Relaxed surfaces of KRb3Bi4O12 (P4/mmm)

Miller indices refer to the conventional cell with roughly a = 4.2 Å, c = 16.9 Å. A slab's termination, or an adsorbate's site, needn't be the most stable one. Unless it was free, the lattice is the bulk crystal's, which may come from another functional.

A (001) slab (4 Bi, 1 K, 12 O and 3 Rb atoms), relaxed in r2SCAN with the first 10 atoms held:
20
Lattice="4.2273 0 0 0 4.2273 0 0 0 30.6882" pbc="T T F"
O 0 0 12.193
Rb 2.114 2.114 12.201
Bi 0 0 14.307
O 2.114 0 14.365
O 0 2.114 14.365
O 0 0 16.403
K 2.114 2.114 16.403
O 2.114 0 18.442
O 0 2.114 18.442
Bi 0 0 18.5
Rb 2.114 2.114 7.877
O 0 0 8.046
Bi 0 0 10.07
O 2.114 0 10.089
O 0 2.114 10.089
O 0 0 20.622
Rb 2.114 2.114 20.629
Bi 0 0 22.697
O 2.114 0 22.871
O 0 2.114 22.871

A (001) slab (4 Bi, 1 K, 12 O and 3 Rb atoms), relaxed in r2SCAN with the first 10 atoms held:
20
Lattice="4.2273 0 0 0 4.2273 0 0 0 30.6924" pbc="T T F"
O 0 0 12.16
K 2.114 2.114 12.16
O 2.114 0 14.199
O 0 2.114 14.199
Bi 0 0 14.256
O 0 0 16.37
Rb 2.114 2.114 16.363
Bi 0 0 18.495
O 2.114 0 18.485
O 0 2.114 18.485
Rb 2.114 2.114 7.89
O 0 0 8.045
Bi 0 0 10.066
O 2.114 0 10.134
O 0 2.114 10.134
O 0 0 20.619
Rb 2.114 2.114 20.635
Bi 0 0 22.691
O 2.114 0 22.872
O 0 2.114 22.872

A (100) slab (12 Bi, 3 K, 36 O and 9 Rb atoms), relaxed in r2SCAN with the first 20 atoms held:
60
Lattice="4.2273 0 0 0 16.9069 0 0 0 26.4682" pbc="T T F"
O 0 0 12.177
O 2.114 2.039 12.177
Bi 0 2.096 12.177
O 0 4.21 12.177
Bi 0 6.335 12.177
O 2.114 6.325 12.177
O 0 8.453 12.177
Bi 0 10.572 12.177
O 2.114 10.582 12.177
O 0 12.697 12.177
Bi 0 14.811 12.177
O 2.114 14.868 12.177
K 2.114 0 14.291
O 0 2.039 14.291
Rb 2.114 4.203 14.291
O 0 6.325 14.291
Rb 2.114 8.453 14.291
O 0 10.582 14.291
Rb 2.114 12.704 14.291
O 0 14.868 14.291
O 0 0 7.816
O 2.114 2.07 7.85
O 0 4.213 7.825
O 2.114 6.334 7.8
O 0 8.453 7.812
O 2.114 10.573 7.8
O 0 12.694 7.825
O 2.114 14.836 7.85
Bi 0 2.1 7.996
Bi 0 6.335 7.98
Bi 0 10.572 7.98
Bi 0 14.807 7.996
Rb 2.114 4.209 10.039
Rb 2.114 8.453 10.035
Rb 2.114 12.698 10.039
K 2.114 0 10.067
O 0 2.043 10.061
O 0 6.331 10.053
O 0 10.576 10.053
O 0 14.864 10.061
O 0 0 16.367
Bi 0 2.107 16.4
O 2.114 2.061 16.377
O 0 4.216 16.404
Bi 0 6.335 16.413
O 2.114 6.329 16.412
O 0 8.453 16.414
Bi 0 10.571 16.413
O 2.114 10.578 16.412
O 0 12.691 16.404
Bi 0 14.8 16.4
O 2.114 14.846 16.377
K 2.114 0 18.391
O 0 2.049 18.423
O 0 6.327 18.44
O 0 10.58 18.44
O 0 14.857 18.423
Rb 2.114 4.197 18.608
Rb 2.114 8.453 18.609
Rb 2.114 12.71 18.608

A (201) slab (20 Bi, 5 K, 60 O and 15 Rb atoms), relaxed in r2SCAN with the first 40 atoms held:
100
Lattice="4.2273 0 0 0 34.0769 0 0 0 26.1253" pbc="T T F"
Bi 0 5.761 11.093
O 2.114 5.751 11.092
O 0 22.79 11.092
O 0 7.864 11.356
Rb 2.114 24.902 11.356
Bi 0 9.966 11.619
O 2.114 9.976 11.62
O 0 27.015 11.62
O 0 12.074 11.882
Rb 2.114 29.12 11.883
Bi 0 14.172 12.145
O 2.114 14.229 12.152
O 0 31.268 12.152
O 0 16.252 12.405
K 2.114 33.29 12.405
O 0 1.236 12.658
Bi 0 18.332 12.665
O 2.114 18.275 12.658
Rb 2.114 3.383 12.926
O 0 20.429 12.927
O 0 5.489 13.189
Bi 0 22.538 13.19
O 2.114 22.528 13.189
Rb 2.114 7.602 13.453
O 0 24.64 13.453
O 0 9.714 13.717
Bi 0 26.742 13.716
O 2.114 26.752 13.717
Rb 2.114 11.82 13.981
O 0 28.851 13.98
O 0 13.967 14.249
Bi 0 30.948 14.242
O 2.114 31.005 14.249
K 2.114 15.99 14.502
O 0 33.028 14.502
Bi 0 1.031 14.762
O 2.114 0.974 14.755
O 0 18.013 14.755
O 0 3.129 15.024
Rb 2.114 20.16 15.023
O 2.114 14.457 7.674
Bi 0 14.855 7.99
O 0 32.074 8.104
O 0 16.853 8.22
K 2.114 33.8 8.237
O 2.114 18.894 8.369
Bi 0 18.95 8.54
O 0 1.751 8.555
Rb 2.114 3.91 8.626
O 0 21.055 8.587
O 2.114 23.091 8.871
Bi 0 23.109 9.039
O 0 5.994 9.084
O 0 25.195 9.132
Rb 2.114 8.119 9.167
O 2.114 27.25 9.363
O 0 10.203 9.614
Bi 0 27.276 9.574
Rb 2.114 12.188 9.716
O 0 29.341 9.806
O 0 14.41 10.002
Bi 0 31.432 9.997
O 2.114 31.532 10.206
K 2.114 16.573 10.382
O 0 33.528 10.448
O 2.114 1.518 10.596
Bi 0 1.558 10.558
O 0 18.587 10.575
O 0 3.649 10.845
Rb 2.114 20.733 10.821
Bi 0 5.229 15.299
O 2.114 5.233 15.282
O 0 22.235 15.284
Rb 2.114 24.356 15.539
O 0 7.335 15.551
Bi 0 9.408 15.832
O 2.114 9.534 15.81
O 0 26.451 15.8
O 0 11.607 16.336
Bi 0 13.684 16.273
O 0 30.839 16.253
Rb 2.114 28.799 16.537
K 2.114 32.793 16.542
O 2.114 13.568 16.618
O 0 0.755 16.764
O 0 15.707 16.757
Bi 0 17.807 16.808
O 2.114 17.732 16.93
Rb 2.114 2.831 17.227
O 0 4.972 17.304
O 0 19.833 17.27
Bi 0 21.957 17.342
O 2.114 21.931 17.518
Rb 2.114 7.016 17.729
O 0 9.174 17.842
O 0 24.039 17.792
Bi 0 26.084 17.842
O 2.114 25.975 18.001
Rb 2.114 11.046 18.248
O 0 27.92 18.524

A (101) slab (12 Bi, 3 K, 36 O and 9 Rb atoms), relaxed in r2SCAN with the first 23 atoms held:
60
Lattice="4.2273 0 0 0 17.4273 0 0 0 28.225" pbc="T T F"
Bi 0 5.12 12.054
O 2.114 5.11 12.051
O 0 13.912 12.073
O 0 7.176 12.567
K 2.114 15.889 12.567
O 0 0.44 13.062
Bi 0 9.231 13.081
O 2.114 9.241 13.084
Rb 2.114 2.539 13.587
O 0 11.292 13.597
O 0 4.598 14.102
Bi 0 13.343 14.109
O 2.114 13.399 14.123
Rb 2.114 6.663 14.618
O 0 15.377 14.618
O 0 8.728 15.134
Bi 0 17.41 15.126
O 2.114 17.354 15.112
O 0 2.034 15.639
Rb 2.114 10.787 15.649
Bi 0 4.095 16.155
O 2.114 4.085 16.152
O 0 12.886 16.174
O 2.114 5.914 7.6
Bi 0 6.276 7.979
O 0 8.238 8.429
K 2.114 17.138 8.643
O 2.114 10.347 8.799
Bi 0 10.298 9.011
O 0 1.47 9.08
O 0 12.421 9.34
Rb 2.114 3.467 9.437
O 2.114 14.52 9.768
O 0 5.58 9.919
Bi 0 14.333 10.078
O 0 16.379 10.202
Rb 2.114 7.713 10.541
Bi 0 1.027 11.049
O 0 9.789 11.02
O 2.114 0.891 11.088
O 0 3.109 11.507
Rb 2.114 11.808 11.543
O 0 6.17 16.639
K 2.114 14.855 16.609
Bi 0 8.209 17.197
O 2.114 8.202 17.189
O 0 17.043 17.182
O 0 10.267 17.646
O 0 3.725 18.135
O 2.114 12.331 18.066
Rb 2.114 1.694 18.15
Bi 0 12.321 18.224
O 0 14.428 18.427
Rb 2.114 5.634 18.886
Bi 0 16.313 19.116
O 0 7.727 19.163
O 2.114 16.155 19.239
Rb 2.114 9.756 19.948
O 0 0.597 20.064
O 0 11.687 20.114

A (100) slab (24 Bi, 6 K, 72 O and 18 Rb atoms), relaxed in r2SCAN:
120
Lattice="4.2273 0 0 0 33.8137 0 0 0 28.5818" pbc="T T F"
Rb 2.114 8.462 7.732
Rb 2.114 12.8 7.703
Rb 2.114 4.188 7.789
O 0 6.28 7.911
O 0 10.61 7.9
K 2.114 0.17 8.002
O 0 2.008 7.975
O 0 14.735 7.971
O 0 33.609 9.633
Bi 0 6.317 9.929
O 2.114 6.309 9.943
O 0 8.464 9.897
Bi 0 10.602 9.924
O 2.114 10.588 9.95
O 2.114 31.757 9.892
Bi 0 2.072 9.991
O 0 4.172 10.047
O 0 12.731 9.964
Bi 0 14.908 9.959
O 2.114 19.047 10.047
O 0 21.158 9.968
O 0 25.327 10.008
O 2.114 27.471 10.001
O 0 29.584 10.013
O 2.114 1.925 10.066
O 2.114 14.847 10.139
O 2.114 23.244 10.055
Bi 0 19.063 10.225
Bi 0 23.244 10.23
Bi 0 27.438 10.206
Bi 0 31.636 10.218
O 0 17.002 10.31
O 0 6.411 12.041
Rb 2.114 8.47 12.038
O 0 1.78 12.075
Rb 2.114 4.194 12.059
O 0 10.591 12.061
Rb 2.114 12.7 12.072
O 0 14.777 12.083
K 2.114 16.918 12.179
K 2.114 33.789 12.225
O 0 19.181 12.278
Rb 2.114 21.154 12.286
O 0 23.214 12.301
Rb 2.114 25.349 12.27
O 0 27.475 12.272
Rb 2.114 29.578 12.253
O 0 31.825 12.251
O 0 4.208 14.081
Bi 0 6.337 14.146
O 0 16.913 14.13
O 2.114 2.042 14.212
Bi 0 2.097 14.198
O 2.114 6.328 14.201
O 0 8.453 14.237
Bi 0 10.571 14.167
O 2.114 10.581 14.241
Bi 0 14.811 14.188
O 0 12.702 14.286
O 2.114 14.869 14.267
O 0 25.36 14.344
O 2.114 27.488 14.341
O 0 29.609 14.296
O 2.114 31.776 14.315
O 2.114 18.948 14.37
Bi 0 19.004 14.384
Bi 0 23.244 14.435
O 2.114 23.235 14.381
Bi 0 27.477 14.415
Bi 0 31.718 14.394
O 0 0.006 14.452
O 0 21.115 14.501
O 0 2.274 16.304
Rb 2.114 4.247 16.296
O 0 6.307 16.281
Rb 2.114 8.442 16.312
O 0 10.569 16.31
Rb 2.114 12.671 16.329
O 0 14.918 16.331
K 2.114 0.011 16.402
K 2.114 16.882 16.356
O 0 18.687 16.507
Rb 2.114 21.101 16.523
O 0 23.318 16.541
Rb 2.114 25.377 16.543
O 0 27.498 16.521
Rb 2.114 29.607 16.509
O 0 31.684 16.499
O 0 0.095 18.272
Bi 0 2.156 18.357
Bi 0 6.337 18.352
Bi 0 10.531 18.375
Bi 0 14.729 18.363
O 2.114 31.753 18.443
O 2.114 2.14 18.535
O 2.114 6.337 18.527
O 2.114 18.831 18.516
O 0 21.079 18.534
O 0 4.251 18.614
O 0 8.42 18.574
O 2.114 10.564 18.581
O 0 12.677 18.569
Bi 0 18.979 18.591
O 2.114 23.216 18.639
O 2.114 27.494 18.632
O 0 29.637 18.618
Bi 0 31.815 18.623
O 2.114 14.85 18.69
Bi 0 23.224 18.653
O 0 25.371 18.685
Bi 0 27.509 18.658
O 0 16.702 18.948
K 2.114 17.077 20.58
O 0 18.915 20.607
O 0 31.642 20.611
O 0 23.187 20.671
O 0 27.517 20.682
Rb 2.114 21.094 20.793
Rb 2.114 25.369 20.85
Rb 2.114 29.707 20.879
